Relaxed structures: In0.75Ga0.25As/In0.4375Al0.0625Ga0.5As on InP(001)

Each layer is strained to the substrate's lattice, and an alloy is one quasirandom cell.

A superlattice of the two layers (Al2As48Ga15In31), relaxed in r2SCAN:
96
Lattice="8.3226 0 0 0 8.3226 0 0 0 35.6193" pbc="T T T"
In 0.022 4.187 0.802
Ga 4.138 4.184 0.809
In 0.028 8.295 0.795
In 4.142 8.296 0.808
As 6.134 4.19 2.233
As 2.189 4.179 2.291
As 6.239 8.298 2.322
As 2.092 8.302 2.384
In 6.18 2.103 3.818
In 2.144 2.101 3.871
In 2.148 6.218 3.936
In 6.184 6.221 3.877
As 8.308 2.092 5.305
As 8.302 6.232 5.373
As 4.178 2.08 5.514
As 4.197 6.242 5.579
Ga 4.183 0.026 6.91
In 8.292 0.028 6.889
Ga 4.186 4.135 6.9
In 8.293 4.134 6.888
As 2.179 0.001 8.307
As 2.173 4.155 8.278
As 6.133 0.098 8.405
As 6.144 4.064 8.378
In 2.124 2.095 9.855
Ga 6.179 2.099 9.85
In 2.138 6.222 9.852
In 6.189 6.226 9.852
As 8.214 2.083 11.234
As 0 6.243 11.336
As 4.254 2.171 11.378
As 4.167 6.142 11.48
In 4.185 0.024 12.87
In 8.29 0.031 12.858
Ga 4.188 4.129 12.866
In 8.296 4.132 12.862
As 2.19 4.125 14.287
As 2.083 0.023 14.381
As 6.131 4.14 14.353
As 6.23 0.017 14.451
In 2.14 2.1 15.935
In 2.143 6.213 15.872
In 6.177 6.215 15.936
In 6.172 2.104 15.998
As 0.021 2.101 17.429
As 0.017 6.216 17.365
As 4.125 2.074 17.642
As 4.14 6.251 17.576
Ga 4.137 4.187 18.942
In 0.032 8.296 18.926
In 0.03 4.185 18.967
Al 4.14 8.3 18.978
As 6.132 4.167 20.339
As 2.198 4.251 20.436
As 6.16 8.32 20.357
As 2.173 8.227 20.454
In 2.133 2.091 21.917
In 6.187 2.096 21.91
Ga 2.139 6.225 21.892
In 6.197 6.23 21.913
As 0.115 6.151 23.287
As 8.32 2.185 23.408
As 4.055 6.245 23.425
As 4.161 2.075 23.546
Ga 0.045 4.205 24.795
Ga 4.133 4.195 24.814
In 0.037 8.293 24.802
Ga 4.124 8.287 24.825
As 6.24 4.269 26.113
As 2.098 4.166 26.222
As 6.139 8.221 26.193
As 2.185 0.004 26.302
Ga 2.135 2.101 27.619
In 6.188 2.103 27.611
Ga 2.128 6.229 27.607
Ga 6.189 6.226 27.592
As 8.319 6.256 28.847
As 0.108 2.068 28.963
As 4.159 6.23 29.041
As 4.051 2.097 29.157
In 0.04 4.202 30.434
Ga 4.123 4.202 30.466
In 0.044 8.281 30.485
Al 4.129 8.289 30.456
As 6.153 4.161 31.821
As 6.13 0.001 31.854
As 2.172 4.272 31.948
As 2.206 8.204 31.981
In 2.133 2.094 33.404
In 6.185 2.1 33.407
Ga 2.142 6.219 33.435
In 6.197 6.223 33.402
As 0.098 6.237 34.798
As 0 2.08 34.889
As 4.077 6.144 34.942
As 4.156 2.178 35.035
